Relaxed crystal structures

Ge2As2Te5 (P3m1), relaxed in rev-vdW-DF2:
{"group": "P3m1", "cell": {"a": 4.142, "c": 16.878}, "sites": [["Te", "1a", 0, 0, 0], ["As", "1b", "1/3", "2/3", 0.0922], ["Te", "1c", "2/3", "1/3", 0.2044], ["As", "1a", 0, 0, 0.3082], ["Te", "1b", "1/3", "2/3", 0.4043], ["Ge", "1c", "2/3", "1/3", 0.5285], ["Te", "1a", 0, 0, 0.6182], ["Ge", "1b", "1/3", "2/3", 0.7497], ["Te", "1c", "2/3", "1/3", 0.8373]]}

Ge2AsTe2 (R3m), relaxed in rev-vdW-DF2:
{"group": "R3m", "cell": {"a": 4.105, "c": 54.067}, "sites": [["As", "3a", 0, 0, 0], ["As", "3a", 0, 0, 0.6888], ["Ge", "3a", 0, 0, 0.3901], ["Te", "3a", 0, 0, 0.0849], ["Ge", "3a", 0, 0, 0.7921], ["Te", "3a", 0, 0, 0.4868], ["Ge", "3a", 0, 0, 0.1942], ["Te", "3a", 0, 0, 0.8888], ["Ge", "3a", 0, 0, 0.5967], ["Te", "3a", 0, 0, 0.2911]]}

Ge3As2Te3 (R3m), relaxed in rev-vdW-DF2:
{"group": "R3m", "cell": {"a": 4.079, "c": 43.329}, "sites": [["As", "3a", 0, 0, 0], ["As", "3a", 0, 0, 0.3612], ["Ge", "3a", 0, 0, 0.7381], ["Te", "3a", 0, 0, 0.1065], ["Ge", "3a", 0, 0, 0.4912], ["Te", "3a", 0, 0, 0.8596], ["Ge", "3a", 0, 0, 0.2451], ["Te", "3a", 0, 0, 0.6132]]}

Ge3AsTe3 (R3m), relaxed in rev-vdW-DF2:
{"group": "R3m", "cell": {"a": 4.135, "c": 75.739}, "sites": [["As", "3a", 0, 0, 0], ["As", "3a", 0, 0, 0.3491], ["Ge", "3a", 0, 0, 0.707], ["Te", "3a", 0, 0, 0.0604], ["Ge", "3a", 0, 0, 0.4223], ["Te", "3a", 0, 0, 0.7755], ["Ge", "3a", 0, 0, 0.1376], ["Te", "3a", 0, 0, 0.4908], ["Ge", "3a", 0, 0, 0.8528], ["Te", "3a", 0, 0, 0.206], ["Ge", "3a", 0, 0, 0.5681], ["Te", "3a", 0, 0, 0.9213], ["Ge", "3a", 0, 0, 0.2837], ["Te", "3a", 0, 0, 0.6368]]}

Ge4AsTe4 (Cm), relaxed in rev-vdW-DF2:
{"group": "Cm", "cell": {"a": 7.192, "b": 12.512, "c": 10.749, "beta": 89.54}, "sites": [["As", "2a", 0.011, 0, 0], ["Ge", "4b", 0.9658, 0.3477, -0.0153], ["As", "2a", 0.3088, 0, 0.1199], ["Te", "4b", 0.3121, 0.3339, 0.1163], ["Ge", "2a", 0.6459, 0, 0.3091], ["Ge", "4b", 0.6544, 0.3375, 0.3063], ["Te", "2a", -0.0237, 0, 0.4469], ["Te", "4b", -0.018, 0.3308, 0.4468], ["Ge", "2a", 0.3155, 0, 0.6456], ["Ge", "4b", 0.3141, 0.3323, 0.6474], ["Te", "2a", 0.6456, 0, 0.7851], ["Te", "4b", 0.6446, 0.3336, 0.7867]]}

Ge4As2Te7 (R3m), relaxed in r2SCAN+rVV10:
{"group": "R3m", "cell": {"a": 4.128, "c": 72.359}, "sites": [["Te", "3a", 0, 0, 0], ["As", "3a", 0, 0, 0.6876], ["Te", "3a", 0, 0, 0.3807], ["Ge", "3a", 0, 0, 0.0702], ["Te", "3a", 0, 0, 0.7619], ["As", "3a", 0, 0, 0.4531], ["Te", "3a", 0, 0, 0.1418], ["Ge", "3a", 0, 0, 0.8373], ["Te", "3a", 0, 0, 0.5245], ["Ge", "3a", 0, 0, 0.2216], ["Te", "3a", 0, 0, 0.9084], ["Ge", "3a", 0, 0, 0.6061], ["Te", "3a", 0, 0, 0.2927]]}

Ge2As2Te5 (Cm), relaxed in r2SCAN+rVV10:
{"group": "Cm", "cell": {"a": 7.276, "b": 4.117, "c": 16.606, "beta": 90.41}, "sites": [["Te", "2a", 0, 0, 0], ["As", "2a", 0.37, 0, 0.0934], ["Te", "2a", 0.6614, 0, 0.2061], ["Ge", "2a", 0.0216, 0, 0.3074], ["Te", "2a", 0.3199, 0, 0.4151], ["Ge", "2a", 0.6848, 0, 0.5202], ["Te", "2a", -0.0107, 0, 0.6237], ["As", "2a", 0.3553, 0, 0.7345], ["Te", "2a", 0.6599, 0, 0.8276]]}

Ge3As2Te6 (Cm), relaxed in rev-vdW-DF2:
{"group": "Cm", "cell": {"a": 7.347, "b": 4.165, "c": 20.036, "beta": 97.44}, "sites": [["Te", "2a", 0, 0, 0], ["As", "2a", 0.3895, 0, 0.0782], ["Te", "2a", 0.716, 0, 0.1727], ["Ge", "2a", 0.103, 0, 0.2572], ["Te", "2a", 0.4337, 0, 0.3483], ["Ge", "2a", 0.8247, 0, 0.4347], ["Te", "2a", 0.1575, 0, 0.5239], ["Ge", "2a", 0.5511, 0, 0.6121], ["Te", "2a", -0.1132, 0, 0.6992], ["As", "2a", 0.2824, 0, 0.7913], ["Te", "2a", 0.6172, 0, 0.8697]]}

Ge3As2Te6 (C2/m), relaxed in rev-vdW-DF2:
{"group": "C2/m", "cell": {"a": 7.272, "b": 4.167, "c": 40.334, "beta": 96.89}, "sites": [["Te", "4i", 0.2138, 0, 0.0344], ["As", "4i", 0.5923, 0, 0.073], ["Te", "4i", 0.9331, 0, 0.1193], ["Ge", "4i", 0.3151, 0, 0.1622], ["Te", "4i", 0.6539, 0, 0.2066], ["Ge", "4i", 0.0383, 0, 0.2503], ["Te", "4i", 0.3772, 0, 0.294], ["Ge", "4i", 0.7609, 0, 0.3384], ["Te", "4i", 0.1026, 0, 0.3812], ["As", "4i", 0.4829, 0, 0.4274], ["Te", "4i", 0.8258, 0, 0.466]]}
